Relaxed structures: Pna21 MgGeN2(010) on Pna21 ZnGeN2(010)

1 cell of MgGeN2(010) on 1 of ZnGeN2(010), with [001] along [001]; the film is strained by +0.4% and −0.9% in the plane and +0.3% along its normal. The learned potential PET-MAD placed the film on the substrate, for up to three pairs of terminations. DFT then relaxed up to 6 Å on each side of the interface, with the rest of the substrate held and the rest of the film rigid, and the same atoms of each slab alone.

The interface (24 Ge, 12 Mg, 48 N and 12 Zn atoms), relaxed in r2SCAN+rVV10:
96
Lattice="5.1819 0 0 0 5.4392 0 0 0 51.2" pbc="T T F"
N 3.163 2.27 6.745
N 0.75 0.405 7.027
Zn 5.032 2.155 7.051
Ge 2.498 0.713 7.191
Zn 2.579 3.211 8.441
N 3.332 5.062 8.398
Ge 0.012 5.018 8.496
N 0.553 3.254 8.601
N 0.553 0.531 10.021
Ge 5.174 2.307 10.12
Zn 2.589 0.462 10.16
N 3.313 2.367 10.198
N 0.731 3.08 11.624
Ge 2.591 3.138 11.719
Zn 0.004 4.986 11.712
N 3.152 4.909 11.816
N 3.152 2.189 13.224
Ge 2.591 0.418 13.321
Zn 0.004 2.267 13.328
N 0.731 0.36 13.416
N 3.322 5.079 14.834
Zn 2.595 3.172 14.922
Ge 0 5.021 14.929
N 0.561 3.25 15.026
N 0.561 0.53 16.434
Zn 2.595 0.453 16.538
Ge 0 2.301 16.531
N 3.322 2.36 16.626
N 0.731 3.08 18.044
Ge 2.591 3.138 18.139
Zn 0.004 4.986 18.132
N 3.152 4.909 18.236
N 3.152 2.189 19.644
Ge 2.59 0.42 19.736
Zn 0.001 2.264 19.736
N 0.732 0.364 19.832
N 3.324 5.08 21.247
Zn 2.593 3.178 21.332
Ge 0.001 5.022 21.341
N 0.561 3.253 21.424
N 0.562 0.533 22.846
Zn 2.597 0.455 22.945
Ge 0.003 2.307 22.926
N 3.325 2.359 23.026
N 0.734 3.087 24.429
Ge 2.589 3.134 24.533
Zn 0.008 4.985 24.543
N 3.153 4.905 24.645
N 3.124 2.19 26.049
Ge 2.595 0.412 26.153
Mg 0.03 2.269 26.173
N 0.735 0.328 26.273
N 3.324 5.119 27.686
Mg 2.625 3.18 27.806
Ge 5.181 5.039 27.809
N 0.532 3.261 27.939
N 0.535 0.542 29.331
Mg 2.63 0.457 29.469
Ge 0 2.322 29.459
N 3.323 2.399 29.586
N 0.732 3.047 30.996
Ge 2.59 3.123 31.12
Mg 0.039 4.993 31.103
N 3.126 4.901 31.239
N 3.126 2.182 32.645
Ge 2.591 0.402 32.764
Mg 0.039 2.273 32.781
N 0.731 0.329 32.887
N 3.323 5.125 34.306
Mg 2.628 3.182 34.411
Ge 0.002 5.051 34.428
N 0.537 3.273 34.549
N 0.537 0.553 35.952
Mg 2.629 0.462 36.089
Ge 0.001 2.332 36.072
N 3.322 2.407 36.194
N 0.729 3.049 37.614
Ge 2.59 3.123 37.736
Mg 0.039 4.993 37.719
N 3.126 4.901 37.854
N 3.126 2.182 39.26
Ge 2.591 0.402 39.38
Mg 0.039 2.273 39.397
N 0.731 0.329 39.503
N 3.322 5.13 40.922
Mg 2.635 3.185 40.988
Ge 5.178 5.051 41.041
N 0.537 3.269 41.157
N 0.524 0.543 42.575
Mg 2.618 0.495 42.741
Ge 0.023 2.323 42.686
N 3.347 2.382 42.791
Ge 2.511 3.398 44.043
N 0.757 3.079 44.197
Mg 5.141 4.961 44.319
N 3.138 4.959 44.482

The strained slab of Pna21 MgGeN2(010) alone (12 Ge, 12 Mg and 24 N atoms), relaxed in r2SCAN+rVV10:
48
Lattice="5.1819 0 0 0 5.4392 0 0 0 32" pbc="T T F"
N 3.139 2.244 6.758
Mg 5.147 2.249 6.913
N 0.754 0.366 7.055
Ge 2.513 0.678 7.192
Mg 2.618 3.208 8.499
N 3.34 5.099 8.456
Ge 0.018 5.042 8.558
N 0.528 3.261 8.667
N 0.534 0.544 10.096
Ge 5.177 2.327 10.2
Mg 2.631 0.464 10.252
N 3.316 2.41 10.324
N 0.73 3.048 11.742
Ge 2.589 3.122 11.871
Mg 0.038 4.992 11.854
N 3.125 4.9 11.989
N 3.125 2.181 13.395
Ge 2.59 0.401 13.515
Mg 0.038 2.272 13.532
N 0.73 0.328 13.638
N 3.322 5.124 15.056
Mg 2.627 3.181 15.162
Ge 0.001 5.05 15.179
N 0.536 3.272 15.3
N 0.536 0.552 16.703
Mg 2.628 0.461 16.84
Ge 0 2.33 16.823
N 3.321 2.406 16.944
N 0.728 3.048 18.364
Ge 2.589 3.122 18.486
Mg 0.038 4.992 18.469
N 3.125 4.9 18.605
N 3.125 2.181 20.011
Ge 2.59 0.401 20.131
Mg 0.038 2.272 20.147
N 0.73 0.328 20.253
Mg 2.634 3.184 21.738
N 3.321 5.129 21.673
Ge 5.177 5.05 21.791
N 0.536 3.268 21.907
N 0.523 0.542 23.326
Ge 0.022 2.322 23.436
Mg 2.617 0.493 23.491
N 3.346 2.381 23.541
Ge 2.51 3.397 24.793
N 0.755 3.078 24.947
Mg 5.14 4.96 25.069
N 3.137 4.958 25.232

The interface (24 Ge, 12 Mg, 48 N and 12 Zn atoms), relaxed in r2SCAN+rVV10:
96
Lattice="5.1819 0 0 0 5.4392 0 0 0 51.2" pbc="T T F"
N 0.705 3.039 6.756
N 3.161 4.91 7.008
Zn 5.066 4.74 7.075
Ge 2.374 3.295 7.165
N 3.169 2.18 8.38
Zn 5.179 2.222 8.435
Ge 2.58 0.425 8.485
N 0.723 0.347 8.591
N 3.314 5.092 10.014
Zn 2.585 3.19 10.142
Ge 5.177 5.018 10.121
N 0.551 3.241 10.194
N 0.561 0.53 11.613
Zn 2.595 0.453 11.717
Ge 0 2.301 11.709
N 3.322 2.36 11.805
N 0.731 3.08 13.222
Ge 2.591 3.138 13.318
Zn 0.004 4.986 13.31
N 3.152 4.909 13.414
N 3.152 2.189 14.823
Ge 2.591 0.418 14.919
Zn 0.004 2.267 14.927
N 0.731 0.36 15.014
N 3.322 5.079 16.432
Zn 2.595 3.172 16.52
Ge 0 5.021 16.527
N 0.561 3.25 16.624
N 0.561 0.53 18.032
Zn 2.595 0.453 18.136
Ge 0 2.301 18.129
N 3.322 2.36 18.224
N 0.731 3.08 19.642
Ge 2.589 3.136 19.735
Zn 0.001 4.982 19.721
N 3.152 4.906 19.831
N 3.149 2.186 21.238
Ge 2.587 0.416 21.33
Zn 0 2.262 21.333
N 0.729 0.36 21.416
N 3.321 5.077 22.843
Zn 2.593 3.172 22.933
Ge 0 5.023 22.924
N 0.559 3.253 23.023
N 0.56 0.533 24.421
Zn 2.596 0.448 24.547
Ge 0.005 2.298 24.522
N 3.324 2.355 24.636
N 0.729 3.043 26.046
Ge 2.582 3.113 26.155
Mg 0.032 4.981 26.152
N 3.125 4.896 26.274
N 3.124 2.179 27.678
Ge 2.588 0.4 27.797
Mg 0.033 2.26 27.819
N 0.731 0.321 27.93
N 3.322 5.111 29.332
Mg 2.625 3.169 29.445
Ge 5.18 5.035 29.462
N 0.531 3.253 29.584
N 0.53 0.533 30.988
Mg 2.627 0.445 31.123
Ge 5.179 2.316 31.106
N 3.319 2.389 31.229
N 0.73 3.033 32.647
Ge 2.59 3.106 32.77
Mg 0.035 4.976 32.753
N 3.125 4.884 32.891
N 3.125 2.165 34.294
Ge 2.589 0.387 34.413
Mg 0.035 2.256 34.431
N 0.729 0.312 34.535
N 3.317 5.109 35.955
Mg 2.627 3.165 36.06
Ge 5.178 5.035 36.077
N 0.532 3.256 36.196
N 0.532 0.537 37.602
Mg 2.627 0.445 37.738
Ge 5.179 2.316 37.721
N 3.319 2.389 37.844
N 0.73 3.033 39.263
Ge 2.59 3.106 39.385
Mg 0.035 4.976 39.368
N 3.125 4.884 39.506
N 3.115 2.169 40.913
Ge 2.588 0.383 41.028
Mg 0.035 2.241 41.01
N 0.73 0.296 41.15
N 3.318 5.102 42.574
Mg 2.611 3.172 42.715
Ge 5.171 5.013 42.693
N 0.547 3.244 42.809
Ge 4.964 2.14 44.055
N 0.555 0.514 44.189
Mg 2.567 0.521 44.321
N 3.298 2.384 44.47

The strained slab of Pna21 MgGeN2(010) alone (12 Ge, 12 Mg and 24 N atoms), relaxed in r2SCAN+rVV10:
48
Lattice="5.1819 0 0 0 5.4392 0 0 0 32" pbc="T T F"
N 0.706 3.041 6.763
Mg 5.162 4.907 6.912
N 3.152 4.903 7.06
Ge 2.377 3.271 7.173
N 3.139 2.172 8.434
Ge 2.579 0.404 8.549
Mg 0.02 2.253 8.514
N 0.722 0.322 8.667
N 3.313 5.121 10.098
Mg 2.624 3.176 10.227
Ge 5.174 5.034 10.209
N 0.524 3.247 10.329
N 0.53 0.531 11.738
Mg 2.628 0.445 11.878
Ge 5.18 2.316 11.861
N 3.32 2.389 11.984
N 0.73 3.033 13.403
Ge 2.59 3.106 13.525
Mg 0.035 4.976 13.508
N 3.126 4.884 13.646
N 3.126 2.165 15.049
Ge 2.59 0.387 15.169
Mg 0.036 2.256 15.186
N 0.729 0.312 15.291
N 3.318 5.109 16.711
Mg 2.628 3.165 16.816
Ge 5.179 5.035 16.833
N 0.533 3.256 16.951
N 0.533 0.537 18.357
Mg 2.628 0.445 18.494
Ge 5.18 2.316 18.477
N 3.32 2.389 18.6
N 0.73 3.033 20.018
Ge 2.59 3.106 20.141
Mg 0.035 4.976 20.124
N 3.126 4.884 20.262
N 3.115 2.169 21.669
Ge 2.589 0.383 21.783
Mg 0.035 2.241 21.766
N 0.73 0.296 21.906
N 3.319 5.101 23.329
Ge 5.172 5.013 23.449
Mg 2.611 3.171 23.471
N 0.548 3.244 23.564
Ge 4.965 2.14 24.811
N 0.556 0.514 24.945
Mg 2.568 0.521 25.077
N 3.298 2.384 25.226

The interface (24 Ge, 12 Mg, 48 N and 12 Zn atoms), relaxed in r2SCAN+rVV10:
96
Lattice="5.1819 0 0 0 5.4392 0 0 0 51.2" pbc="T T F"
N 0.705 3.039 6.764
N 3.161 4.91 7.016
Zn 5.066 4.74 7.083
Ge 2.374 3.295 7.173
N 3.169 2.18 8.388
Zn 5.179 2.222 8.444
Ge 2.58 0.425 8.493
N 0.723 0.347 8.599
N 3.314 5.092 10.022
Ge 5.177 5.018 10.129
N 0.551 3.241 10.202
Zn 2.585 3.19 10.151
N 0.561 0.53 11.621
Zn 2.595 0.453 11.725
Ge 0 2.301 11.717
N 3.322 2.36 11.813
N 0.731 3.08 13.23
Ge 2.591 3.138 13.326
Zn 0.004 4.986 13.318
N 3.152 4.909 13.422
N 3.152 2.189 14.831
Ge 2.591 0.418 14.927
Zn 0.004 2.267 14.935
N 0.731 0.36 15.023
N 3.322 5.079 16.44
Zn 2.595 3.172 16.528
Ge 0 5.021 16.535
N 0.561 3.25 16.632
N 0.561 0.53 18.041
Zn 2.595 0.453 18.145
Ge 0 2.301 18.137
N 3.322 2.36 18.232
N 0.731 3.08 19.65
Ge 2.591 3.138 19.74
Zn 0.001 4.983 19.728
N 3.151 4.906 19.825
N 3.153 2.188 21.243
Ge 2.592 0.416 21.325
N 0.732 0.359 21.423
Zn 0.006 2.264 21.353
N 3.323 5.064 22.817
Zn 2.599 3.169 22.942
Ge 5.174 5.028 22.932
N 0.567 3.261 23.082
N 0.56 0.534 24.424
Zn 2.593 0.422 24.538
Ge 5.16 2.273 24.538
N 3.307 2.319 24.629
Ge 2.659 3.173 26.146
N 0.725 2.986 26.161
N 3.138 4.89 26.151
Mg 0.007 5.01 26.16
N 3.311 2.357 27.679
Mg 2.614 0.442 27.798
Ge 5.156 2.292 27.785
N 0.538 0.54 27.926
N 0.54 3.262 29.271
Mg 2.63 3.169 29.44
Ge 5.174 5.042 29.435
N 3.324 5.103 29.58
N 0.732 0.321 30.971
Ge 2.59 0.4 31.097
Mg 0.04 2.27 31.08
N 3.126 2.179 31.215
N 3.126 4.898 32.621
Ge 2.591 3.119 32.741
Mg 0.039 4.99 32.758
N 0.731 3.046 32.864
N 3.324 2.402 34.283
Mg 2.629 0.459 34.388
Ge 0.002 2.329 34.405
N 0.537 0.551 34.526
N 0.537 3.27 35.929
Ge 0.001 5.048 36.049
Mg 2.629 3.179 36.066
N 3.322 5.123 36.17
N 0.729 0.326 37.59
Ge 2.59 0.4 37.712
Mg 0.04 2.27 37.696
N 3.126 2.179 37.831
N 3.126 4.898 39.237
Ge 2.591 3.119 39.357
Mg 0.039 4.99 39.374
N 0.731 3.046 39.48
N 3.322 2.408 40.899
Mg 2.635 0.463 40.964
Ge 5.178 2.329 41.017
N 0.537 0.546 41.134
N 0.524 3.26 42.552
Mg 2.619 3.211 42.718
Ge 0.023 5.039 42.662
N 3.347 5.099 42.767
Ge 2.511 0.676 44.02
N 0.757 0.356 44.174
Mg 5.141 2.239 44.296
N 3.138 2.236 44.458
